Relaxed point defects in AlInSb2 (Pna21)

Each is one defect in a periodic cell, named by the atoms that it adds and removes. Nearby atoms may have rearranged, and its site needn't be the most stable one. Unless it was free, the lattice is the bulk crystal's, which may come from another functional.

One interstitial H atom (Al12HIn12Sb24, charge +1), loosely relaxed in r2SCAN+rVV10:
49
Lattice="-7.7229 0 7.3616 0 -8.925 7.3616 7.7229 8.925 7.3616" pbc="T T T"
Sb 0.441 1.057 2.604
Al -0.66 -1.131 3.652
H 3.137 1.375 5.084
Sb -0.554 -1.007 6.31
Sb 3.284 5.529 6.336
Sb -0.708 -5.611 6.497
Sb -4.573 1.228 6.511
Sb -0.707 3.324 6.477
Sb 3.15 1.259 6.842
In -3.181 -1.106 7.306
In 0.66 -3.316 7.36
Al 0.522 1.166 7.378
Al 4.538 3.471 7.415
Sb -3.331 -5.504 10.011
Sb 0.541 1.058 10.032
Sb -3.276 3.508 9.967
Sb -3.121 -1.279 10.142
Sb 4.409 3.447 10.064
Sb -7.058 -3.249 10.158
Sb 0.678 -3.233 10.176
Sb 4.533 -1.202 10.186
Sb 0.675 5.683 10.189
Sb 4.535 7.729 10.18
In -4.548 1.075 10.447
In -4.558 -7.826 11.043
In -0.7 -5.526 11.027
Al -4.541 -3.367 10.996
Al 3.192 -3.339 11.038
In 7.048 3.365 11.047
Al 3.204 5.59 11.033
Al -0.621 -1.096 11.05
In 3.176 1.108 11.054
In -0.669 3.369 11.059
Sb -4.457 -3.407 13.653
Sb -0.555 -0.997 13.707
Sb 3.285 5.506 13.688
Sb -0.588 7.917 13.68
Sb 3.145 1.231 13.869
Sb -0.693 3.299 13.871
Al -7.127 -7.77 14.662
Al -3.238 -5.529 14.655
In 0.666 -3.316 14.738
In -3.158 -1.163 14.728
In 4.521 -1.073 14.723
Al 0.627 1.16 14.731
Al 4.484 3.368 14.703
In 0.663 5.621 14.703
Sb 0.537 1.046 17.388
Al -0.66 -1.111 18.383

One interstitial H atom (Al12HIn12Sb24, charge -1), relaxed in r2SCAN+rVV10:
49
Lattice="-7.7229 0 7.3616 0 -8.925 7.3616 7.7229 8.925 7.3616" pbc="T T T"
Sb 0.552 0.976 2.636
Al -0.631 -1.185 3.674
Sb -0.544 -1.056 6.341
Sb 3.15 1.291 6.432
Sb -0.703 3.253 6.433
Sb 3.278 5.541 6.407
Sb -0.69 -5.634 6.491
Sb -4.566 1.245 6.478
In -3.192 -1.076 7.334
Al 0.636 1.128 7.307
Al 4.504 3.392 7.361
In 0.68 -3.349 7.477
Sb -3.248 3.432 9.945
Sb -3.294 -5.481 9.99
Sb 4.469 -0.966 9.968
Sb 0.551 0.918 9.96
Sb 4.428 3.474 10.035
Sb 0.689 5.558 10.144
Sb -7.068 -3.351 10.174
Sb -3.147 -1.197 10.163
Sb 4.546 7.792 10.246
Sb 0.982 -3.336 10.283
In -4.636 -7.761 11.004
In -0.618 -5.552 10.963
Al -4.517 -3.343 10.97
Al -0.571 -1.29 10.959
In -4.532 1.144 10.974
In -0.643 3.217 10.986
In 7.089 3.182 11.013
Al 3.22 5.622 11.018
In 3.114 1.212 11.069
Al 3.922 -3.229 11.207
H -2.083 5.913 11.774
Sb -4.46 -3.41 13.636
Sb -0.545 -0.998 13.628
Sb 3.279 5.518 13.684
Sb -0.586 7.908 13.733
Sb -0.699 3.251 13.831
Sb 3.136 1.219 13.896
In -3.204 -1.054 14.533
Al -3.221 -5.533 14.644
Al -7.092 -7.779 14.698
In 0.604 -3.34 14.681
Al 4.491 3.369 14.683
In 0.639 5.572 14.713
In 4.534 -1.084 14.798
Al 0.609 1.133 14.8
Sb 0.453 0.75 17.448
Al -1.008 -1.618 18.542

One interstitial H atom (Al12HIn12Sb24, atomic moments summing to 0.4 μB), loosely relaxed in r2SCAN+rVV10:
49
Lattice="-7.7229 0 7.3616 0 -8.925 7.3616 7.7229 8.925 7.3616" pbc="T T T"
Sb 0.537 0.976 2.659
Al -0.633 -1.159 3.689
Sb -0.55 -1.051 6.356
Sb 3.314 5.471 6.371
Sb -0.682 -5.679 6.527
Sb -0.624 3.244 6.494
Sb 3.167 1.13 6.606
Sb -4.523 1.203 6.578
In 0.692 -3.367 7.366
In -3.176 -1.142 7.377
Al 0.635 1.088 7.408
Al 4.496 3.309 7.354
Sb -3.031 3.861 9.853
Sb 4.42 3.41 10.022
Sb -3.275 -5.57 10.055
Sb 0.539 0.992 10.066
Sb -7.032 -3.3 10.208
Sb 0.707 -3.28 10.192
Sb -3.128 -1.336 10.186
Sb 0.753 5.67 10.225
Sb 4.576 7.696 10.213
Sb 4.583 -1.171 10.263
H -3.813 2.253 10.48
In -0.624 -5.612 11.047
Al -4.495 -3.432 11.013
In -4.515 -7.867 11.104
Al 3.21 -3.279 11.085
Al -0.634 -1.173 11.089
In 3.185 1.116 11.076
In 7.046 3.309 11.062
In -0.559 3.357 11.098
Al 3.272 5.555 11.053
In -4.638 0.795 11.181
Sb -4.416 -3.427 13.668
Sb 3.319 5.456 13.72
Sb -0.539 7.877 13.737
Sb -0.559 -1.057 13.752
Sb 3.171 1.186 13.904
Sb -0.685 3.247 13.904
Al -3.161 -5.538 14.62
Al -7.066 -7.817 14.733
In 0.69 -3.365 14.77
In -3.171 -1.166 14.812
In 4.553 -1.125 14.752
Al 0.648 1.102 14.75
Al 4.512 3.316 14.75
In 0.69 5.557 14.751
Sb 0.583 1.007 17.417
Al -0.606 -1.144 18.44
